Relaxed surfaces of ZnNi4O8 (R-3m)

Miller indices refer to the conventional cell with roughly a = 5.7 Å, c = 15.0 Å. A slab's termination, or an adsorbate's site, needn't be the most stable one. Unless it was free, the lattice is the bulk crystal's, which may come from another functional.

A (01-12) slab (16 Ni, 32 O and 4 Zn atoms, net moment 1.8 μB), relaxed in r2SCAN with the first 23 atoms held:
52
Lattice="5.6467 0 0 0 5.9085 0 0 0 28.583" pbc="T T F"
Ni 0 0.766 11.244
Ni 2.823 0.766 11.244
Zn 2.823 3.721 11.244
O 1.512 5.362 11.422
O 4.135 5.362 11.422
O 2.823 0.656 13.125
O 0 0.634 13.251
O 2.823 4.109 13.314
Ni 1.412 5.325 13.282
Ni 4.235 5.325 13.282
O 0 4.087 13.44
O 1.311 5.288 15.143
O 4.335 5.288 15.143
Zn 0 1.022 15.321
Ni 0 3.976 15.321
Ni 2.823 3.976 15.321
O 1.311 2.664 15.498
O 4.335 2.664 15.498
O 0 3.865 17.202
O 2.823 3.843 17.327
O 0 1.41 17.391
Ni 1.412 2.627 17.359
Ni 4.235 2.627 17.359
O 1.318 4.647 6.845
O 4.329 4.647 6.845
Ni 0 3.41 7.136
Ni 2.823 3.548 7.187
O 1.415 2.202 7.345
O 4.232 2.202 7.345
Zn 0 0.07 7.462
O 0 3.33 9.144
O 0 0.907 9.209
Ni 1.42 2.13 9.2
Ni 4.227 2.13 9.2
O 2.823 3.355 9.196
O 2.823 0.877 9.362
O 1.509 2.067 11.075
O 4.138 2.067 11.075
O 2.823 1.402 17.439
O 1.494 2.534 19.206
O 4.153 2.534 19.206
Ni 0 1.188 19.309
Ni 2.823 1.219 19.311
O 1.512 5.842 19.363
O 4.135 5.842 19.363
Zn 2.823 4.143 19.51
O 0 1.116 21.133
O 2.823 1.111 21.156
Ni 1.397 5.802 21.333
Ni 4.249 5.802 21.333
O 2.823 4.621 21.448
O 0 4.733 21.708

A (0001) slab (24 Ni, 48 O and 6 Zn atoms), relaxed in r2SCAN:
78
Lattice="5.6467 0 0 0 9.7781 0 0 0 28.7601" pbc="T T F"
Zn 2.823 8.166 7.255
O 2.823 6.598 8.398
O 1.47 8.933 8.412
O 4.176 8.933 8.412
O 2.823 1.643 8.512
O 0 1.722 8.518
O 1.376 4.047 8.54
O 4.271 4.047 8.54
O 0 6.503 8.474
Ni 0 4.875 9.44
Ni 1.398 7.327 9.432
Ni 4.249 7.327 9.432
Ni 0 0.037 9.497
Ni 2.823 0.027 9.452
Ni 1.405 2.455 9.459
Ni 4.242 2.455 9.459
Ni 2.823 4.863 9.513
O 0 3.268 10.404
O 1.332 5.775 10.436
O 4.315 5.775 10.436
O 0 8.026 10.438
O 2.823 8.151 10.363
O 1.524 0.859 10.461
O 4.123 0.859 10.461
O 2.823 3.13 10.498
Zn 2.823 1.655 11.928
Zn 0 6.512 11.917
O 0 0.01 13.427
O 2.823 0.132 13.376
O 1.508 2.4 13.397
O 4.139 2.4 13.397
O 2.823 4.891 13.44
O 0 5.008 13.383
O 1.313 7.276 13.371
O 4.334 7.276 13.371
Ni 1.412 0.821 14.38
Ni 4.235 0.821 14.38
Ni 0 3.265 14.395
Ni 2.823 3.266 14.393
Ni 1.412 5.71 14.38
Ni 4.235 5.71 14.38
Ni 0 8.153 14.367
Ni 2.823 8.155 14.366
O 2.823 1.632 15.333
O 0 6.528 15.321
O 0 1.51 15.384
O 1.511 4.143 15.389
O 4.136 4.143 15.389
O 2.823 6.412 15.378
O 1.315 9.02 15.363
O 4.332 9.02 15.363
Zn 2.823 4.907 16.844
Zn 0 9.764 16.832
O 1.3 0.781 18.298
O 4.347 0.781 18.298
O 2.823 3.392 18.323
O 1.492 5.643 18.324
O 4.155 5.643 18.324
O 0 8.288 18.261
O 0 3.267 18.397
O 2.823 8.15 18.356
Ni 0 6.555 19.247
Ni 0 1.613 19.308
Ni 2.823 1.603 19.262
Ni 1.426 4.091 19.328
Ni 4.221 4.091 19.328
Ni 2.823 6.543 19.32
Ni 1.418 8.963 19.301
Ni 4.228 8.963 19.301
O 1.447 7.372 20.219
O 4.199 7.372 20.219
O 2.823 9.696 20.241
O 0 9.776 20.247
O 1.353 2.485 20.349
O 4.294 2.485 20.349
O 2.823 4.915 20.286
O 0 4.82 20.363
Zn 0 3.252 21.505

A (01-15) slab (40 Ni, 80 O and 10 Zn atoms), relaxed in r2SCAN with the first 48 atoms held:
130
Lattice="9.9309 0 0 3.2055 10.8268 0 0 0 26.257" pbc="T T F"
O 8.744 1.716 10.874
O 9.603 4.616 10.875
O 10.346 7.13 10.874
O 11.205 10.029 10.875
Ni 9.583 0.101 11.276
Ni 10.384 2.808 11.276
Ni 11.186 5.515 11.276
Ni 11.987 8.221 11.276
O 1.235 1 11.677
O 2.094 3.899 11.677
O 2.838 6.413 11.677
O 3.697 9.313 11.677
O 6.509 1.012 12.05
O 8.111 6.425 12.05
O 7.24 3.739 12.153
O 8.843 9.153 12.153
Ni 7.978 2.049 12.541
Zn 3.813 4.756 12.541
Ni 8.779 4.756 12.541
Ni 9.58 7.462 12.541
Zn 5.416 10.169 12.541
Ni 10.382 10.169 12.541
O 8.715 0.358 12.929
O 10.318 5.772 12.929
O 9.446 3.086 13.032
O 11.049 8.5 13.032
O 3.93 0.199 13.404
O 4.789 3.098 13.405
O 5.533 5.612 13.404
O 6.392 8.511 13.405
Ni 5.571 1.29 13.806
Ni 6.372 3.997 13.806
Ni 7.174 6.703 13.806
Ni 7.975 9.41 13.806
O 7.211 2.382 14.207
O 7.955 4.896 14.207
O 8.814 7.795 14.207
O 9.558 10.309 14.207
O 3.298 4.907 14.58
O 4.901 10.321 14.58
O 2.427 2.222 14.683
O 4.029 7.635 14.683
Ni 3.164 0.531 15.071
Ni 3.965 3.238 15.071
Zn 8.931 3.238 15.071
Ni 4.767 5.945 15.071
Ni 5.568 8.651 15.071
Zn 10.534 8.651 15.071
O 5.349 1.361 7.182
O 6.18 4.059 7.188
O 6.952 6.775 7.182
O 7.783 9.473 7.188
Ni 6.925 2.385 7.516
Ni 7.716 5.059 7.52
Ni 8.528 7.798 7.516
Ni 9.318 10.472 7.52
O 8.428 3.394 7.591
O 10.031 8.807 7.591
Zn 2.012 2.338 7.698
Zn 3.615 7.751 7.698
O 7.579 0.702 7.953
O 9.182 6.116 7.953
O 2.876 0.679 8.314
O 3.63 3.27 8.309
O 4.479 6.093 8.314
O 5.233 8.683 8.309
Ni 4.483 1.617 8.787
Ni 5.35 4.302 8.809
Ni 6.086 7.031 8.787
Ni 6.952 9.715 8.809
O 5.239 0.046 9.314
O 5.968 2.535 9.31
O 6.842 5.459 9.314
O 7.571 7.949 9.31
O 1.345 2.543 9.513
O 2.948 7.956 9.513
O 2.114 5.26 9.612
O 3.716 10.673 9.612
Zn 7.096 0.841 9.914
Zn 8.699 6.254 9.914
Ni 2.046 0.852 10.006
Ni 2.85 3.578 10.005
Ni 3.649 6.266 10.006
Ni 4.453 8.992 10.005
O 3.542 1.893 10.419
O 5.144 7.306 10.419
O 4.35 4.592 10.451
O 5.953 10.006 10.451
O 4.63 1.571 15.549
O 5.507 4.255 15.459
O 6.233 6.985 15.549
O 7.11 9.668 15.459
O 10.003 1.432 15.893
O 10.654 3.993 15.858
O 11.606 6.845 15.893
O 12.256 9.407 15.858
Ni 1.573 2.431 16.338
Ni 2.348 5.143 16.299
Ni 3.176 7.844 16.338
Ni 3.951 10.557 16.299
O 3.096 3.446 16.715
O 4.698 8.859 16.715
O 2.475 0.856 16.768
O 4.078 6.27 16.768
O 7.609 0.584 17.035
O 8.399 3.285 16.988
O 9.212 5.998 17.035
O 10.002 8.698 16.988
Ni 9.059 1.624 17.539
Ni 9.858 4.338 17.536
Ni 10.662 7.037 17.539
Ni 11.46 9.751 17.536
Zn 4.35 1.489 17.578
Zn 5.952 6.902 17.578
O 11.369 5.357 17.93
O 12.972 10.77 17.93
O 10.6 2.655 17.953
O 12.203 8.069 17.953
O 5.8 2.466 18.513
O 6.672 5.344 18.53
O 7.403 7.88 18.513
O 8.275 10.758 18.53
Ni 7.325 3.591 18.66
Ni 8.928 9.004 18.66
Ni 6.631 0.855 18.769
Ni 8.234 6.269 18.769
O 8.128 1.929 19.094
O 8.909 4.559 19.102
O 9.731 7.343 19.094
O 10.512 9.972 19.102

A (02-21) slab (40 Ni, 80 O and 10 Zn atoms), relaxed in r2SCAN:
130
Lattice="10.3771 0 0 3.0671 10.8669 0 0 0 26.0413" pbc="T T F"
O 8.402 0.596 7.528
O 3.102 0.686 7.499
O 3.82 3.246 7.501
O 4.639 6.04 7.471
O 9.882 6.032 7.525
O 5.406 8.742 7.474
O 9.327 3.271 7.737
O 10.87 8.678 7.691
Ni 2.408 2.26 8.146
Zn 4.71 1.616 8.21
Ni 7.915 2.192 8.232
Ni 3.378 4.935 8.192
Ni 4.277 7.601 8.24
Ni 4.909 10.342 8.193
Ni 10.229 10.33 8.212
Ni 8.657 4.928 8.256
Ni 9.456 7.596 8.267
O 6.415 1.136 8.721
O 1.102 1.146 8.901
O 7.238 3.83 8.878
O 1.872 3.892 8.903
O 2.768 6.608 8.882
O 8.03 6.569 8.896
O 3.513 9.237 8.885
O 8.817 9.276 8.859
Zn 11.981 8.401 9.344
Zn 10.365 2.953 9.437
O 3.27 2.016 9.997
O 10.187 7.536 10.042
O 10.866 10.059 10.044
O 8.583 2.106 10.064
O 4.063 4.717 10.078
O 9.27 4.652 10.117
O 4.828 7.44 10.062
O 5.61 10.161 10.086
Ni 1.847 0.942 10.603
Ni 7.098 0.941 10.637
Ni 2.617 3.675 10.601
Ni 3.396 6.375 10.619
Ni 8.627 6.373 10.625
Ni 4.172 9.099 10.622
Ni 9.409 9.097 10.626
Ni 7.811 3.667 10.659
O 1.174 2.608 11.099
O 2.719 8.04 11.099
O 7.949 8.098 11.249
O 6.349 2.705 11.328
O 7.034 5.228 11.325
O 1.972 5.316 11.253
O 3.508 10.744 11.253
O 8.623 10.659 11.291
Zn 5.197 4.392 11.808
Zn 6.755 9.853 11.8
O 2.508 0.66 12.333
O 3.336 3.569 12.33
O 4.042 6.089 12.345
O 4.873 9.002 12.342
O 8.42 3.483 12.435
O 9.21 6.183 12.428
O 9.989 8.921 12.412
O 7.692 0.778 12.544
Ni 1.828 2.417 13.017
Ni 2.594 5.135 13.021
Ni 7.783 5.135 13.021
Ni 8.565 7.848 12.992
Ni 3.36 7.853 13.025
Ni 4.128 10.568 13.021
Ni 9.316 10.568 13.021
Ni 7.001 2.422 13.051
O 7.873 9.492 13.498
O 5.577 1.349 13.63
O 6.356 4.087 13.615
O 7.146 6.787 13.608
O 10.692 1.268 13.701
O 11.524 4.181 13.697
O 12.23 6.701 13.713
O 13.058 9.609 13.71
Zn 8.81 0.417 14.242
Zn 10.369 5.878 14.234
O 8.532 5.041 14.718
O 9.216 7.564 14.714
O 7.617 2.172 14.793
O 3.216 4.954 14.79
O 4.747 10.393 14.79
O 10.01 10.477 14.751
O 2.469 2.23 14.943
O 4.015 7.662 14.943
Ni 1.016 1.171 15.42
Ni 6.156 1.173 15.417
Ni 1.792 3.895 15.423
Ni 6.939 3.897 15.417
Ni 2.571 6.595 15.441
Ni 7.755 6.603 15.384
Ni 3.341 9.328 15.44
Ni 8.467 9.329 15.405
O 6.295 5.618 15.926
O 9.955 0.108 15.957
O 4.7 0.21 15.998
O 5.379 2.734 16.001
O 10.737 2.83 15.98
O 11.503 5.552 15.965
O 6.983 8.164 15.978
O 12.296 8.253 16.046
Zn 5.2 7.317 16.605
Zn 3.585 1.868 16.699
O 7.535 3.701 17.146
O 3.316 6.378 17.14
O 4.086 9.124 17.141
O 1.675 1.033 17.157
O 6.749 0.994 17.183
O 2.42 3.662 17.16
O 8.328 6.44 17.164
O 9.151 9.134 17.321
Ni 0.912 2.669 17.803
Ni 6.109 2.674 17.775
Ni 6.908 5.342 17.786
Ni 7.651 8.078 17.811
Zn 10.856 8.654 17.831
Ni 3.346 10.794 17.849
Ni 8.404 10.806 17.831
Ni 1.81 5.334 17.85
Ni 2.78 8.01 17.897
O 6.239 6.999 18.306
O 4.696 1.592 18.352
O 5.683 4.237 18.516
O 11.745 7.024 18.542
O 12.464 9.584 18.544
O 7.164 9.674 18.515
O 10.16 1.528 18.568
O 10.927 4.23 18.572
